Relaxed surfaces of ScInB2O6 (R-3)

Miller indices refer to the conventional cell with roughly a = 4.8 Å, c = 15.6 Å. A slab's termination, or an adsorbate's site, needn't be the most stable one. Unless it was free, the lattice is the bulk crystal's, which may come from another functional.

A (10-14) slab (8 B, 4 In, 24 O and 4 Sc atoms), relaxed in r2SCAN:
40
Lattice="4.8037 0 0 0 7.5546 0 0 0 25.0311" pbc="T T F"
O 4.046 1.674 7.461
O 0.797 5.485 7.542
O 1.332 2.62 8.178
B 4.736 2.563 8.203
O 3.442 6.343 8.163
B 0.032 6.367 8.207
In 2.447 0.742 8.374
Sc 2.311 4.512 8.361
O 4.067 3.471 9.042
O 0.65 7.315 9.056
O 1.732 4.785 10.3
O 3.126 0.995 10.395
O 1.022 1.847 11.089
In 4.771 3.743 11.071
B 2.409 5.665 11.127
O 3.782 5.686 11.105
Sc 0.031 7.524 11.073
B 2.396 1.879 11.156
O 1.699 6.528 11.92
O 3.038 2.786 11.961
O 4.168 0.269 13.07
O 0.703 4.081 13.111
B 0.006 1.175 13.875
O 1.38 1.207 13.942
O 3.423 4.923 13.926
B 4.797 4.944 13.904
Sc 2.371 3.085 13.958
In 2.435 6.866 13.96
O 4.08 2.059 14.636
O 0.67 5.824 14.731
O 1.751 3.295 15.975
O 3.139 7.138 15.989
In 4.758 2.313 16.657
Sc 0.091 6.097 16.67
B 2.469 0.492 16.828
B 2.37 4.242 16.824
O 1.07 0.434 16.854
O 3.763 4.266 16.868
O 1.605 5.124 17.489
O 3.159 1.38 17.57

A (10-14) slab (8 B, 4 In, 24 O and 4 Sc atoms), relaxed in r2SCAN with the first 20 atoms held:
40
Lattice="4.8037 0 0 0 7.5546 0 0 0 27.3634" pbc="T T F"
O 1.744 6.231 11.44
O 3.12 2.465 11.48
Sc 0 1.446 12.27
O 1.025 3.302 12.254
B 2.402 3.332 12.273
In 0 5.223 12.27
B 2.402 7.114 12.267
O 3.778 7.145 12.285
O 1.683 0.427 13.059
O 3.06 4.215 13.099
O 4.145 1.731 14.265
O 0.718 5.519 14.304
In 2.402 0.723 15.094
B 0 2.614 15.091
O 1.377 2.644 15.11
Sc 2.402 4.5 15.094
B 0 6.386 15.097
O 3.427 6.356 15.078
O 4.085 3.481 15.883
O 0.658 7.27 15.923
O 4.023 3.154 8.619
O 0.806 6.946 8.711
O 3.44 0.231 9.313
O 1.322 4.066 9.331
B 0.03 0.263 9.38
B 4.724 4.024 9.375
In 2.425 2.176 9.495
Sc 2.319 5.943 9.5
O 0.635 1.209 10.235
O 4.078 4.935 10.227
O 3.128 1.011 17.137
O 1.767 4.736 17.128
Sc 0.083 0.003 17.863
In 4.781 3.77 17.869
O 1.08 1.879 18.032
B 2.481 1.922 17.988
B 2.372 5.683 17.983
O 3.766 5.715 18.051
O 3.183 2.792 18.744
O 1.596 6.555 18.652

A (01-12) slab (6 B, 3 In, 18 O and 3 Sc atoms), relaxed in r2SCAN:
30
Lattice="4.8037 0 0 0 5.8307 0 0 0 25.8742" pbc="T T F"
O 1.159 3.991 7.724
B 4.683 3.94 8.075
O 3.849 5.073 8.266
O 4.036 2.746 8.447
Sc 2.398 3.835 9.227
In 4.729 0.901 9.281
O 1.75 1.862 9.921
O 0.839 4.956 10.227
B 2.376 1.381 11.066
O 3.754 1.415 11.113
O 3.469 4.369 11.083
B 0.039 4.358 11.167
O 1.675 0.893 12.137
O 0.671 3.712 12.211
Sc 0 1.873 12.937
In 2.402 4.788 12.937
O 4.133 0.035 13.663
O 3.128 2.853 13.737
B 4.765 5.219 14.708
O 1.049 2.331 14.761
B 2.428 2.365 14.808
O 1.334 5.208 14.791
O 3.965 4.621 15.647
O 3.054 1.884 15.953
In 0.075 2.845 16.593
Sc 2.405 5.742 16.647
O 0.768 1 17.427
O 0.955 4.504 17.608
B 0.121 5.636 17.799
O 3.644 5.586 18.15

A (10-17) slab (24 B, 12 In, 72 O and 12 Sc atoms), relaxed in r2SCAN:
120
Lattice="9.6073 0 0 -2.4018 10.9786 0 0 0 26.6677" pbc="T T F"
O 0.961 4.258 7.459
O 5.725 4.287 7.539
O 8.265 4.761 7.485
B 0.003 5.098 7.785
B 4.857 5.225 7.982
O 3.543 5.078 8.064
In 7.454 6.513 8.181
O 3.967 0.575 8.356
O 8.798 0.654 8.413
O 0.062 6.337 8.432
Sc 7.097 3.313 8.513
O 5.441 6.455 8.475
Sc 2.393 3.583 8.586
O 6.089 1.563 8.815
B 4.689 1.567 8.901
B -0.072 1.664 8.935
O 1.312 1.684 8.902
O -1.636 8.138 9.338
O 4.088 2.643 9.548
O 8.877 2.752 9.529
O 3.102 8.059 9.474
In 4.836 10.917 9.578
In 0.007 10.972 9.565
O 5.81 9.026 9.836
O 0.992 9.079 9.876
B 2.386 9.102 9.898
B 7.176 9.121 9.883
O 6.553 4.319 10.29
Sc 0.132 7.235 10.33
Sc 4.668 7.244 10.328
O 1.718 4.368 10.37
O -1.789 10.181 10.476
O 3.02 10.214 10.467
B 2.405 5.42 10.936
B 7.181 5.402 10.894
O -1.054 5.472 10.851
O 3.774 5.428 10.951
O 7.928 0.718 11.44
In -0.031 3.598 11.38
In 4.789 3.564 11.367
O 6.452 6.451 11.384
O 3.095 0.699 11.461
O 1.695 6.474 11.466
O 1.01 1.745 11.896
O 5.829 1.728 11.885
B 2.384 1.771 11.943
B 7.201 1.774 11.937
O -0.651 8.022 12.204
O 4.134 8.033 12.276
Sc -2.375 10.9 12.39
Sc 2.423 10.884 12.371
O 3.047 2.854 12.464
O 7.846 2.866 12.461
B 0.002 9.062 12.828
O 6.181 9.127 12.821
O 1.381 9.106 12.858
B 4.801 9.085 12.851
O 5.515 4.421 13.247
O 0.717 4.458 13.258
In 7.193 7.267 13.273
In 2.414 7.278 13.395
O -0.717 10.086 13.41
O 4.092 10.123 13.421
O 3.427 5.418 13.846
O 8.227 5.438 13.81
B -0.002 5.482 13.84
B 4.806 5.46 13.817
O 4.163 0.7 14.206
O 8.962 0.712 14.204
Sc 2.375 3.645 14.277
Sc 7.184 3.661 14.297
O 5.473 6.512 14.392
O 0.651 6.522 14.464
B 0.018 1.795 14.725
B 4.808 1.792 14.731
O 1.391 1.821 14.772
O 6.18 1.838 14.782
O 4.082 2.848 15.227
O 8.914 2.867 15.206
O -1.695 8.071 15.202
In 7.221 0.002 15.3
O 3.155 8.094 15.284
In 0.031 10.947 15.288
O 5.834 9.116 15.717
B 7.202 9.125 15.732
O 1.054 9.073 15.816
B 2.426 9.143 15.773
O 6.588 4.33 16.201
O 1.789 4.363 16.192
Sc -0.132 7.31 16.337
Sc 4.939 7.3 16.34
O -1.718 10.176 16.298
O 3.055 10.225 16.377
B 2.431 5.424 16.785
B 7.221 5.443 16.77
O -0.992 5.465 16.792
O 3.797 5.518 16.832
O 3.132 0.814 17.139
O 7.921 0.923 17.12
In -0.007 3.573 17.103
In 4.772 3.628 17.09
O 6.505 6.485 17.194
O 1.636 6.407 17.33
B 2.474 1.903 17.732
O 1.09 1.882 17.765
B 7.321 1.999 17.767
O 5.921 2.004 17.853
Sc -2.393 10.962 18.082
Sc 4.912 0.253 18.155
O 4.166 8.089 18.193
O -0.062 8.208 18.236
O 3.212 2.912 18.254
O 8.042 2.991 18.312
In 2.154 8.032 18.487
O 6.065 9.467 18.604
B 4.75 9.319 18.685
B -0.003 9.447 18.883
O 3.882 10.258 19.128
O 1.342 9.784 19.182
O -0.961 10.287 19.209
